Relaxed structures from a DFT study of interstitial O near the interface of amorphous HfO2 on amorphous In3GaZn2O8

They can include metastable forms and reference structures, such as a clean host or a free molecule. Learned potentials proposed many of the starting structures, and made any amorphous part.

A periodic cell (Ga10Hf40In30O161Zn20, charge +1, net moment 1 μB), relaxed in r2SCAN:
261
Lattice="11 0 0 0 11 0 0 0 26.6804" pbc="T T T"
O 4.349 5.725 0.338
In 1.727 9.239 0.279
O 5.067 0.003 0.525
Ga 0.84 4.074 0.747
O 3.479 8.247 0.731
O 10.508 5.38 0.914
In 9.628 1.827 0.956
Zn 5.055 1.871 1.089
O 0.406 7.772 1.136
O 7 5.288 1.426
Zn 6.904 7.375 1.425
O 7.416 9.642 1.478
O 8.853 7.329 1.584
In 9.61 9.379 1.796
O 0.573 2.607 1.912
O 0.695 10.204 1.909
In 1.868 0.948 2.003
O 1.939 5.039 1.993
In 4.862 9.497 1.966
In 3.654 6.494 2.118
Zn 7.213 0.416 2.254
In 8.877 5.255 2.338
O 3.558 2.157 2.415
Ga 0.731 6.443 2.416
O 9.225 0.398 2.477
O 6.414 2.268 2.51
Zn 5.918 4.115 2.463
O 9.132 3.191 2.76
O 5.386 7.599 2.759
O 3.127 10.401 2.934
Zn 3.021 3.788 3.31
O 2.113 7.326 3.308
O 4.591 5.013 3.479
O 5.789 10.706 3.535
O 10.503 5.904 3.672
In 1.534 9.239 3.706
Zn 4.252 0.858 3.812
O 10.259 9.082 3.889
Zn 7.738 2.428 3.964
In 10.98 3.397 3.972
O 0.684 1.282 4.237
O 7.879 5.63 4.231
In 9.942 0.127 4.503
In 5.765 6.588 4.659
In 9.233 7.374 4.668
O 1.844 3.92 4.809
O 7.279 8.099 4.893
O 8.007 0.699 4.952
In 6.643 9.955 5.317
O 3.493 1.363 5.457
O 9.776 3.665 5.632
O 7.034 3.107 5.668
O 3.836 6.921 5.676
Ga 8.071 4.66 5.845
O 1.849 9.301 5.758
In 1.536 1.221 6.195
In 2.594 5.283 6.2
O 4.743 9.723 6.33
O 6.3 5.518 6.359
O 10.673 0.065 6.499
O 9.893 7.963 6.547
Ga 3.356 8.479 6.518
Zn 5.473 3.61 6.843
Ga 4.244 0.429 6.867
In 7.614 1.454 6.959
Zn 0.317 9.194 6.963
O 7.448 10.379 7.208
O 5.545 1.593 7.394
O 8.805 5.34 7.433
O 3.797 4.24 7.488
O 0.999 5.569 7.455
In 10.567 4.01 7.637
O 2.723 0.341 7.88
O 0.847 2.293 7.905
Ga 9.136 7.077 7.925
O 9.072 2.354 8.077
Zn 6.361 6.088 8.16
O 2.847 8.116 8.263
In 10.319 0.61 8.524
O 7.529 7.575 8.749
O 6.318 4.116 8.786
Zn 1.458 6.76 8.95
O 0.487 9.789 8.852
In 6.997 9.674 9.074
Zn 2.161 1.956 9.298
O 10.394 7.054 9.281
Zn 5.382 1.329 9.387
In 4.306 4.494 9.528
In 2.629 9.825 9.491
O 4.962 10.396 9.591
O 7.25 1.277 9.68
In 7.997 3.398 9.735
O 9.03 10.052 9.704
O 10.026 4.288 9.77
O 5.281 6.463 9.823
O 3.978 2.479 9.88
O 2.654 5.689 10.204
Ga 10.499 8.826 10.242
O 10.42 1.221 10.487
O 2.325 0.488 10.716
O 1.317 8.035 10.694
Ga 9.79 5.952 10.775
In 7.014 7.102 11.002
In 3.776 7.228 11.087
In 8.493 0.582 11.173
O 1.652 2.996 11.196
O 7.999 5.285 11.166
O 6.648 9.142 11.185
O 9.154 7.702 11.346
In 10.601 3.076 11.492
O 3.524 9.18 11.59
Ga 5.128 10.157 11.559
Zn 0.759 0.409 11.781
O 8.512 2.708 11.772
In 3.545 1.952 11.92
O 4.044 4.104 12.083
In 2.026 4.854 12.06
O 10.81 9.733 12.061
O 5.404 0.914 12.241
O 10.865 5.271 12.162
O 5.414 6.776 12.547
In 1.362 8.386 12.761
Zn 8.032 4.237 12.89
O 8.111 10.822 13.036
O 10.863 1.558 13.113
In 9.145 8.87 13.112
O 2.615 6.639 13.165
Ga 4.999 5.105 13.252
O 2.572 1.038 13.585
O 5.176 9.871 13.677
O 6.389 4.074 13.813
O 10.712 7.548 13.848
O 1.268 4.057 13.951
Zn 5.867 8.073 13.984
O 7.734 7.798 14.102
Hf 6.307 0.449 14.223
Zn 9.448 1.104 14.294
O 9.186 4.618 14.396
Hf 10.943 5.658 14.365
Zn 3.356 10.403 14.367
Hf 1.19 2.213 14.616
O 2.226 8.794 14.681
O 4.302 5.289 14.984
O 5.165 1.925 15.112
Hf 3.147 6.985 15.293
O 10.822 10.096 15.263
O 8.042 0.53 15.374
O 0.686 0.084 15.504
O 10.39 2.424 15.567
Zn 8.256 6.736 15.565
O 4.896 7.965 15.675
Hf 5.789 3.896 15.794
O 1.471 5.979 15.813
O 2.401 2.332 16.223
O 5.859 10.748 16.181
O 9.98 5.958 16.252
O 3.122 10.67 16.33
O 7.463 2.83 16.404
Hf 9.238 3.88 16.426
O 6.939 5.455 16.378
Hf 1.436 9.535 16.827
Hf 4.334 1.162 16.873
O 7.646 7.939 17.069
Hf 5.813 8.927 17.21
Hf 7.802 0.916 17.324
O 4.58 3.401 17.345
O 2.54 7.851 17.301
O 10.817 8.216 17.486
O 0.152 4.087 17.555
Hf 0.617 6.327 17.672
O 9.498 10.669 17.662
Hf 2.059 3.282 17.921
O 9.255 2.075 18.231
O 8.65 4.657 18.21
O 5.953 1.274 18.313
Hf 7.086 6.02 18.353
Hf 9.039 8.798 18.373
O 5.331 7.382 18.45
O 4.511 9.898 18.543
O 7.236 10.032 18.53
O 1.307 10.588 18.517
O 3.368 1.831 18.683
O 2.178 5.167 18.705
O 0.905 2.099 19.103
Hf 10.489 0.547 19.248
O 5.992 4.785 19.311
Hf 10.063 3.66 19.435
Hf 3.661 8.138 19.447
Hf 5.243 2.982 19.457
O 10.691 5.842 19.518
O 8.355 7.173 19.51
O 1.538 7.711 19.79
O 10.01 9.486 20.025
Hf 2.514 0.654 20.128
Hf 5.918 10.699 20.053
O 6.836 2.417 20.507
O 4.528 1.027 20.743
O 9.831 1.926 20.699
O 8.725 4.476 20.727
Hf 1.548 5.762 20.655
O 3.66 6.523 20.658
O 2.74 9.705 20.78
O 5.094 9.019 20.927
O 0.642 0.172 21.021
O 0.506 3.963 21.03
O 4.298 3.675 21.147
Hf 9.304 6.322 21.164
Hf 0.718 9.059 21.217
O 7.342 10.643 21.401
O 2.304 1.913 21.733
O 0.114 6.958 21.887
Hf 7.503 3.46 22.002
Hf 0.314 2.127 22.101
O 8.044 7.595 22.103
Hf 4.414 5.477 22.247
O 6.427 5.183 22.385
O 2.27 5.623 22.546
Hf 3.915 9.128 22.63
Hf 4.16 2.137 22.669
Hf 8.225 9.508 22.677
O 1.974 8.548 22.844
O 10.241 9.376 22.813
O 4.206 0.027 23.131
O 8.869 5.346 23.083
O 6.202 2.342 23.256
O 8.921 2.588 23.273
O 4.813 7.353 23.284
O 4.043 4.032 23.636
O 0.612 0.659 23.735
O 0.453 3.24 23.819
Hf 7.269 6.572 23.815
Hf 1.358 6.848 23.843
O 7.283 8.633 24.27
O 8.628 10.902 24.26
Hf 9.739 4.187 24.548
O 3.223 1.825 24.574
Hf 7.536 1.683 24.685
Hf 10.52 10.232 24.708
O 6.142 0.173 24.931
O 10.938 5.89 24.915
O 3.758 9.187 24.868
O 5.762 5.771 25.002
O 2.812 6.284 25.059
Hf 4.134 0.111 25.281
Hf 1.184 1.878 25.282
O 0.594 8.484 25.254
O 8.053 3.493 25.485
O 8.412 6.251 25.496
Hf 3.869 4.295 25.61
Hf 4.494 7.362 25.605
Hf 7.29 9.874 26.082
O 10.848 0.554 26.212
O 10.607 3.111 26.199
O 9.296 9.136 26.224
O 2.177 3.494 26.295
Zn 6.769 4.662 26.307
O 5.305 3.127 26.351
Hf 10.037 7.098 26.364
O 2.386 0.296 26.517
O 7.934 0.95 26.648
O 6.05 8.274 26.558

A periodic cell (Ga10Hf40In30O161Zn20, charge +2), relaxed in r2SCAN:
261
Lattice="11 0 0 0 11 0 0 0 26.6804" pbc="T T T"
O 4.353 5.736 0.339
In 1.722 9.249 0.279
O 5.064 0.021 0.537
O 3.475 8.256 0.73
Ga 0.84 4.086 0.751
O 10.505 5.391 0.919
In 9.633 1.837 0.961
Zn 5.03 1.893 1.089
O 0.397 7.787 1.143
O 7.001 5.309 1.427
Zn 6.907 7.396 1.436
O 7.419 9.635 1.478
O 8.85 7.339 1.595
In 9.618 9.387 1.796
O 0.57 2.619 1.921
O 0.693 10.217 1.914
In 1.865 0.959 2.007
O 1.937 5.052 1.997
In 4.844 9.505 1.965
In 3.652 6.504 2.117
Zn 7.197 0.438 2.18
In 8.876 5.258 2.343
O 3.551 2.171 2.421
Zn 5.914 4.129 2.447
Ga 0.727 6.454 2.42
O 9.207 0.403 2.476
O 6.405 2.279 2.511
O 9.124 3.195 2.776
O 5.384 7.612 2.762
O 3.123 10.415 2.944
Zn 3.016 3.803 3.314
O 2.111 7.337 3.309
O 4.594 5.02 3.479
O 5.797 10.724 3.51
O 10.496 5.911 3.675
In 1.529 9.248 3.708
Zn 4.257 0.87 3.81
O 10.251 9.091 3.893
Zn 7.721 2.413 3.965
In 10.98 3.401 3.976
O 0.674 1.287 4.242
O 7.873 5.629 4.245
In 9.93 0.133 4.505
In 5.761 6.584 4.659
In 9.227 7.382 4.667
O 1.841 3.939 4.814
O 7.269 8.092 4.915
O 7.999 0.704 4.967
In 6.634 9.959 5.298
O 3.491 1.378 5.453
O 9.789 3.673 5.647
O 7.047 3.104 5.69
O 3.838 6.923 5.675
Ga 8.093 4.653 5.847
O 1.844 9.312 5.759
In 1.53 1.207 6.194
In 2.602 5.29 6.204
O 4.733 9.733 6.309
O 6.283 5.495 6.371
O 10.661 0.062 6.505
O 9.902 7.945 6.547
Ga 3.351 8.484 6.512
Zn 5.492 3.611 6.837
Ga 4.241 0.437 6.857
In 7.618 1.436 6.983
Zn 0.311 9.192 6.963
O 7.421 10.367 7.203
O 5.538 1.61 7.392
O 8.794 5.334 7.444
O 3.822 4.24 7.481
O 1.025 5.553 7.493
In 10.569 4.003 7.657
O 2.722 0.336 7.871
O 0.848 2.287 7.905
Ga 9.133 7.074 7.927
O 9.077 2.348 8.09
Zn 6.381 6.075 8.177
O 2.843 8.102 8.254
In 10.329 0.602 8.537
O 6.324 4.098 8.785
O 7.533 7.571 8.757
O 0.488 9.776 8.854
Zn 1.452 6.757 8.981
In 6.992 9.672 9.077
Zn 2.16 1.94 9.293
O 10.386 7.041 9.286
Zn 5.379 1.317 9.394
In 4.319 4.48 9.539
In 2.633 9.815 9.477
O 4.942 10.386 9.589
O 7.248 1.237 9.66
In 8.002 3.392 9.737
O 9.031 10.042 9.709
O 10.034 4.282 9.779
O 5.308 6.437 9.84
O 3.974 2.468 9.872
O 2.662 5.674 10.215
Ga 10.489 8.82 10.247
O 10.422 1.203 10.502
O 2.323 0.473 10.706
O 1.295 7.994 10.676
Ga 9.802 5.946 10.794
In 7.044 7.11 11.031
In 3.811 7.194 11.101
In 8.486 0.569 11.18
O 1.651 2.974 11.197
O 8.017 5.286 11.184
O 6.634 9.143 11.174
O 9.178 7.71 11.373
In 10.594 3.061 11.505
O 3.497 9.148 11.572
Ga 5.104 10.138 11.558
O 8.491 2.697 11.75
Zn 0.774 0.415 11.807
In 3.531 1.939 11.914
O 4.063 4.086 12.075
In 2.039 4.817 12.075
O 10.861 9.712 12.057
O 5.381 0.904 12.231
O 10.881 5.239 12.169
O 5.438 6.765 12.558
In 1.399 8.349 12.746
Zn 8.05 4.216 12.898
O 10.822 1.566 13.115
O 8.094 10.827 13.055
Ga 5.02 5.086 13.246
O 2.64 6.598 13.155
In 9.225 8.873 13.178
O 2.534 0.992 13.558
O 5.153 9.848 13.64
O 6.411 4.066 13.824
O 10.765 7.495 13.83
O 1.265 3.979 13.97
Zn 5.895 8.072 13.991
O 7.763 7.79 14.088
Hf 6.258 0.449 14.209
Zn 9.41 1.026 14.311
Zn 3.335 10.367 14.341
O 9.227 4.548 14.403
Hf 10.972 5.613 14.368
Hf 1.163 2.133 14.64
O 2.258 8.745 14.666
O 10.291 10.273 14.936
O 4.314 5.269 14.974
O 5.154 1.944 15.108
Hf 3.166 6.96 15.296
O 0.502 10.711 15.347
O 7.946 0.561 15.404
O 10.377 2.315 15.611
Zn 8.272 6.74 15.568
O 4.913 7.946 15.673
Hf 5.795 3.91 15.801
O 1.494 5.945 15.815
O 5.743 10.719 16.131
O 2.395 2.335 16.225
O 9.991 5.95 16.238
O 3.012 10.743 16.28
O 7.468 2.851 16.435
Hf 9.266 3.852 16.428
O 6.931 5.481 16.374
Hf 4.312 1.182 16.86
Hf 1.503 9.533 16.891
O 7.663 7.954 17.057
Hf 5.823 8.927 17.202
O 4.569 3.398 17.339
O 2.559 7.828 17.303
Hf 7.814 0.957 17.365
O 10.833 8.249 17.427
O 0.16 4.084 17.54
Hf 0.621 6.334 17.654
O 9.505 10.708 17.68
Hf 2.069 3.294 17.92
O 8.669 4.677 18.191
O 5.948 1.276 18.298
O 9.258 2.107 18.253
Hf 7.101 6.035 18.347
Hf 9.057 8.825 18.348
O 5.348 7.396 18.454
O 4.495 9.904 18.518
O 7.233 10.05 18.502
O 1.327 10.606 18.55
O 3.369 1.837 18.688
O 2.175 5.179 18.699
O 0.909 2.119 19.112
Hf 10.498 0.569 19.269
O 6.002 4.786 19.283
Hf 10.079 3.685 19.443
Hf 5.248 2.989 19.456
O 10.701 5.861 19.503
O 8.373 7.201 19.496
Hf 3.683 8.144 19.463
O 1.554 7.733 19.786
O 10.03 9.494 20.01
Hf 5.915 10.701 20.041
Hf 2.522 0.67 20.144
O 6.848 2.425 20.495
O 4.54 1.032 20.744
O 9.835 1.951 20.713
O 8.719 4.502 20.711
Hf 1.556 5.782 20.65
O 3.669 6.519 20.653
O 2.749 9.722 20.795
O 5.096 9.025 20.919
O 0.646 0.191 21.037
O 0.508 3.987 21.035
O 4.315 3.683 21.148
Hf 9.309 6.346 21.154
Hf 0.725 9.075 21.219
O 7.35 10.645 21.377
O 2.312 1.935 21.743
O 0.119 6.978 21.878
Hf 7.516 3.468 21.995
Hf 0.323 2.147 22.112
O 8.046 7.609 22.099
Hf 4.418 5.484 22.252
O 6.434 5.188 22.383
O 2.274 5.637 22.543
Hf 3.915 9.143 22.637
Hf 4.169 2.148 22.676
Hf 8.224 9.523 22.673
O 10.236 9.394 22.811
O 1.976 8.56 22.851
O 4.211 0.04 23.137
O 8.877 5.354 23.076
O 6.213 2.353 23.256
O 8.921 2.602 23.283
O 4.814 7.364 23.28
O 4.046 4.041 23.639
O 0.614 0.672 23.742
O 0.456 3.255 23.829
Hf 7.274 6.577 23.807
Hf 1.362 6.857 23.842
O 7.283 8.64 24.266
O 8.623 10.912 24.269
O 3.228 1.838 24.583
Hf 9.738 4.2 24.554
Hf 7.534 1.698 24.692
Hf 10.521 10.243 24.707
O 6.142 0.184 24.938
O 10.943 5.901 24.918
O 3.762 9.197 24.87
O 5.766 5.785 24.999
O 2.816 6.292 25.06
Hf 4.134 0.122 25.287
Hf 1.185 1.889 25.29
O 0.593 8.493 25.255
O 8.059 3.497 25.504
O 8.417 6.251 25.492
Hf 3.867 4.304 25.612
Hf 4.497 7.371 25.603
Hf 7.294 9.873 26.067
O 10.844 0.564 26.217
O 10.61 3.121 26.206
O 9.296 9.141 26.224
O 2.18 3.502 26.305
Zn 6.774 4.682 26.305
O 5.311 3.144 26.356
Hf 10.039 7.105 26.362
O 2.385 0.306 26.522
O 6.052 8.285 26.561
O 7.924 0.95 26.673

A periodic cell (Ga10Hf40In30O161Zn20, charge +2, net moment 2 μB), relaxed in r2SCAN:
261
Lattice="11 0 0 0 11 0 0 0 26.6804" pbc="T T T"
O 4.353 5.736 0.342
In 1.721 9.246 0.277
O 5.064 0.022 0.538
Ga 0.839 4.084 0.75
O 3.473 8.255 0.733
O 10.504 5.389 0.924
In 9.633 1.834 0.959
Zn 5.028 1.892 1.089
O 0.399 7.782 1.145
O 7.001 5.309 1.428
Zn 6.906 7.394 1.43
O 7.418 9.633 1.477
O 8.85 7.337 1.601
In 9.614 9.388 1.795
O 0.57 2.615 1.92
O 0.69 10.213 1.913
In 1.867 0.954 2
O 1.935 5.05 1.996
In 4.846 9.504 1.963
In 3.647 6.506 2.116
Zn 7.194 0.44 2.171
In 8.873 5.256 2.345
O 3.55 2.166 2.421
Zn 5.908 4.13 2.439
Ga 0.722 6.449 2.422
O 9.204 0.405 2.479
O 6.402 2.282 2.514
O 9.123 3.194 2.78
O 5.384 7.61 2.762
O 3.122 10.41 2.942
Zn 3.015 3.8 3.302
O 2.106 7.33 3.317
O 4.592 5.02 3.48
O 5.798 10.723 3.509
O 10.489 5.91 3.679
In 1.526 9.246 3.705
Zn 4.252 0.863 3.814
O 10.245 9.091 3.892
Zn 7.717 2.403 3.962
In 10.985 3.389 3.971
O 0.675 1.28 4.243
O 7.864 5.625 4.251
In 9.928 0.133 4.504
In 5.756 6.58 4.652
In 9.224 7.384 4.666
O 1.843 3.939 4.803
O 7.261 8.081 4.94
O 7.997 0.706 4.974
In 6.63 9.958 5.293
O 3.491 1.379 5.458
O 9.793 3.658 5.642
O 7.049 3.102 5.699
O 3.843 6.929 5.675
Ga 8.114 4.639 5.837
O 1.844 9.321 5.757
In 1.53 1.186 6.196
In 2.606 5.293 6.184
O 4.732 9.74 6.306
O 6.264 5.474 6.374
O 10.655 0.056 6.504
O 9.905 7.944 6.544
Ga 3.352 8.492 6.512
Zn 5.503 3.612 6.836
Ga 4.243 0.441 6.863
In 7.621 1.429 6.994
Zn 0.314 9.188 6.965
O 7.405 10.367 7.204
O 5.536 1.628 7.39
O 8.795 5.336 7.429
O 3.841 4.252 7.473
O 1.034 5.537 7.477
In 10.576 3.995 7.654
O 2.726 0.331 7.878
O 0.852 2.278 7.902
Ga 9.138 7.074 7.925
O 9.081 2.35 8.085
Zn 6.377 6.072 8.18
O 2.845 8.108 8.25
In 10.33 0.6 8.535
O 7.529 7.562 8.744
O 6.324 4.102 8.784
O 0.49 9.777 8.853
Zn 1.467 6.753 8.966
In 6.993 9.657 9.077
Zn 2.154 1.937 9.301
O 10.395 7.038 9.275
Zn 5.381 1.315 9.401
In 2.63 9.809 9.491
In 4.322 4.477 9.553
O 4.958 10.387 9.586
O 7.252 1.252 9.654
In 8.002 3.39 9.739
O 9.029 10.039 9.699
O 10.032 4.28 9.77
O 5.298 6.441 9.837
O 3.973 2.465 9.869
O 2.663 5.67 10.207
Ga 10.499 8.815 10.243
O 10.418 1.206 10.497
O 2.316 0.472 10.714
O 1.306 8.008 10.686
Ga 9.8 5.944 10.78
In 7.028 7.096 11.03
In 3.789 7.2 11.103
In 8.485 0.566 11.173
O 1.653 2.978 11.189
O 8.012 5.276 11.175
O 6.644 9.136 11.181
O 9.165 7.697 11.348
In 10.597 3.064 11.5
O 3.512 9.158 11.568
Ga 5.116 10.138 11.562
Zn 0.759 0.406 11.804
O 8.496 2.693 11.755
In 3.527 1.933 11.916
O 4.06 4.084 12.07
In 2.035 4.823 12.069
O 10.825 9.72 12.061
O 5.386 0.907 12.228
O 10.875 5.243 12.162
O 5.422 6.762 12.554
In 1.371 8.358 12.754
Zn 8.047 4.215 12.896
O 8.101 10.82 13.048
O 10.838 1.577 13.111
In 9.173 8.858 13.134
Ga 5.016 5.082 13.246
O 2.626 6.608 13.152
O 2.539 1 13.571
O 5.156 9.852 13.646
O 6.408 4.067 13.825
O 10.729 7.51 13.829
O 1.267 4.001 13.965
Zn 5.876 8.069 13.989
O 7.741 7.771 14.078
Hf 6.262 0.454 14.218
Zn 9.411 1.06 14.291
Zn 3.337 10.368 14.346
O 9.22 4.558 14.4
Hf 10.96 5.627 14.362
Hf 1.173 2.157 14.639
O 2.241 8.754 14.675
O 4.307 5.27 14.971
O 10.378 10.319 14.968
O 5.154 1.944 15.113
Hf 3.162 6.962 15.287
O 7.951 0.579 15.389
O 0.541 10.783 15.399
O 10.377 2.33 15.599
Zn 8.265 6.741 15.565
O 4.905 7.949 15.676
Hf 5.795 3.912 15.805
O 1.485 5.961 15.809
O 5.759 10.722 16.143
O 2.397 2.337 16.229
O 9.986 5.955 16.236
O 3.032 10.735 16.291
O 7.464 2.861 16.438
Hf 9.259 3.861 16.429
O 6.926 5.486 16.378
Hf 4.319 1.181 16.866
Hf 1.531 9.518 16.909
O 7.666 7.959 17.053
Hf 5.824 8.928 17.203
Hf 7.81 0.954 17.347
O 4.569 3.402 17.344
O 2.577 7.821 17.311
O 10.843 8.251 17.427
O 0.161 4.085 17.538
Hf 0.615 6.328 17.653
O 9.507 10.705 17.669
Hf 2.072 3.293 17.925
O 9.262 2.105 18.241
O 8.671 4.68 18.195
O 5.95 1.278 18.301
Hf 9.059 8.825 18.347
Hf 7.105 6.032 18.351
O 5.355 7.396 18.46
O 4.499 9.903 18.525
O 7.237 10.049 18.507
O 1.335 10.601 18.556
O 3.372 1.838 18.692
O 2.174 5.18 18.699
O 0.91 2.116 19.11
Hf 10.498 0.569 19.263
O 6.005 4.786 19.291
Hf 10.073 3.683 19.439
Hf 5.251 2.99 19.458
O 10.702 5.862 19.505
O 8.376 7.203 19.497
Hf 3.693 8.14 19.471
O 1.56 7.735 19.792
O 10.033 9.497 20.007
Hf 5.92 10.704 20.043
Hf 2.524 0.669 20.147
O 6.849 2.42 20.498
O 4.541 1.031 20.748
O 9.833 1.949 20.707
O 8.723 4.502 20.718
Hf 1.556 5.781 20.65
O 3.672 6.512 20.655
O 2.752 9.722 20.802
O 5.099 9.024 20.925
O 0.645 0.193 21.036
O 0.508 3.985 21.032
O 4.318 3.68 21.152
Hf 9.31 6.346 21.155
Hf 0.727 9.076 21.219
O 7.351 10.646 21.383
O 2.312 1.935 21.745
O 0.12 6.976 21.88
Hf 7.515 3.466 21.994
Hf 0.322 2.147 22.106
O 8.044 7.607 22.1
Hf 4.419 5.481 22.255
O 6.434 5.187 22.386
O 2.274 5.635 22.544
Hf 3.915 9.143 22.639
Hf 4.169 2.147 22.677
Hf 8.223 9.52 22.674
O 10.236 9.393 22.81
O 1.976 8.559 22.854
O 4.212 0.04 23.14
O 8.879 5.357 23.081
O 6.213 2.352 23.259
O 8.922 2.6 23.281
O 4.812 7.363 23.284
O 4.045 4.038 23.642
O 0.614 0.67 23.741
O 0.456 3.253 23.827
Hf 7.275 6.575 23.808
Hf 1.361 6.854 23.842
O 7.283 8.638 24.269
O 8.623 10.91 24.271
O 3.228 1.836 24.585
Hf 9.739 4.198 24.552
Hf 7.535 1.697 24.691
Hf 10.521 10.242 24.706
O 6.143 0.183 24.94
O 10.942 5.899 24.921
O 3.76 9.197 24.873
O 5.765 5.784 25
O 2.815 6.289 25.062
Hf 4.134 0.12 25.289
Hf 1.185 1.888 25.287
O 0.591 8.491 25.256
O 8.061 3.495 25.503
O 8.414 6.252 25.499
Hf 3.867 4.304 25.614
Hf 4.495 7.369 25.601
Hf 7.295 9.87 26.066
O 10.844 0.563 26.216
O 10.61 3.121 26.206
O 9.297 9.139 26.226
O 2.18 3.499 26.306
Zn 6.777 4.682 26.304
O 5.311 3.146 26.361
Hf 10.039 7.103 26.364
O 2.384 0.302 26.524
O 6.048 8.286 26.561
O 7.923 0.95 26.675
